Relaxed point defects in Sr21B6N20 (Pm)

Each is one defect in a periodic cell, named by the atoms that it adds and removes. Nearby atoms may have rearranged, and its site needn't be the most stable one. Unless it was free, the lattice is the bulk crystal's, which may come from another functional.

One N vacancy (B12N39Sr42, net moment 1 μB), relaxed in r2SCAN:
93
Lattice="8.5221 -8.2985 -0.0023 8.5221 8.2985 -0.0023 -18.7465 0 11.9341" pbc="T T T"
Sr 5.933 -5.943 0.846
Sr 5.933 -2.355 0.846
N 14.532 -0.059 0.813
N 6.01 0.059 0.816
Sr 6.03 2.479 0.817
Sr 6.03 5.819 0.817
N 3.446 -5.496 1.698
B 3.443 -4.149 1.699
N 3.446 -2.802 1.698
Sr 3.412 0 1.675
Sr 11.934 0 1.673
N 3.43 2.801 1.673
B 3.415 4.149 1.67
N 3.43 5.498 1.673
Sr 0.848 -2.478 2.475
N 0.851 -0.048 2.498
N 9.374 0.048 2.496
Sr 9.37 2.478 2.473
Sr 9.396 -2.36 2.574
Sr 0.874 2.36 2.576
B 6.839 -4.149 3.371
N -1.702 -2.803 3.408
N 6.836 -2.8 3.379
Sr -1.689 -0.031 3.376
Sr 6.834 0.031 3.374
N -1.686 2.8 3.382
N 6.82 2.803 3.406
B 6.821 4.149 3.405
N -4.256 -0.008 4.245
N 4.266 0.008 4.242
Sr 4.276 2.382 4.237
Sr 4.276 5.917 4.237
Sr 4.275 -2.371 4.25
Sr -4.247 2.371 4.253
N 1.709 -5.496 5.068
B 1.711 -4.149 5.074
N 1.709 -2.803 5.068
Sr -6.812 0.034 5.085
Sr 1.71 -0.034 5.083
N 1.712 2.802 5.084
B 1.713 4.149 5.088
N 1.712 5.497 5.084
Sr -0.844 -5.919 5.947
Sr -0.844 -2.38 5.947
N -0.844 0.003 5.947
N 7.678 -0.003 5.945
Sr -0.844 2.375 5.947
Sr -0.844 5.924 5.947
N -3.398 -5.496 6.826
B -3.4 -4.149 6.82
N -3.398 -2.803 6.826
Sr -3.399 -0.033 6.811
Sr 5.123 0.033 6.809
N -3.401 2.802 6.811
B -3.401 4.149 6.806
N -3.401 5.497 6.811
Sr -5.964 -2.371 7.644
N 2.568 -0.008 7.649
Sr 2.558 2.371 7.642
Sr 2.557 -2.382 7.656
N -5.954 0.008 7.652
Sr -5.965 2.382 7.658
B -8.527 -4.149 8.524
N -8.524 -2.8 8.515
N 0.013 -2.803 8.485
Sr -8.521 0.032 8.521
Sr 0.001 -0.032 8.519
N -8.509 2.803 8.487
N -0.002 2.8 8.513
B -8.51 4.149 8.488
Sr -11.085 -2.36 9.32
Sr -2.563 2.36 9.318
Sr -2.536 -2.476 9.416
N -11.063 0.048 9.398
N -2.541 -0.048 9.396
Sr -11.058 2.476 9.418
N -5.133 -5.496 10.199
B -5.13 -4.149 10.197
N -5.133 -2.802 10.199
Sr -13.624 -0.001 10.221
Sr -5.102 0.001 10.219
N -5.119 2.801 10.222
B -5.103 4.149 10.224
N -5.119 5.498 10.222
Sr -7.622 -5.943 11.049
Sr -7.622 -2.356 11.049
N -16.222 -0.058 11.081
N -7.7 0.058 11.079
Sr -7.723 2.483 11.079
Sr -7.723 5.816 11.079
Sr -10.218 -0.017 11.914
Sr -1.696 0.017 11.912
N -10.202 4.149 11.919
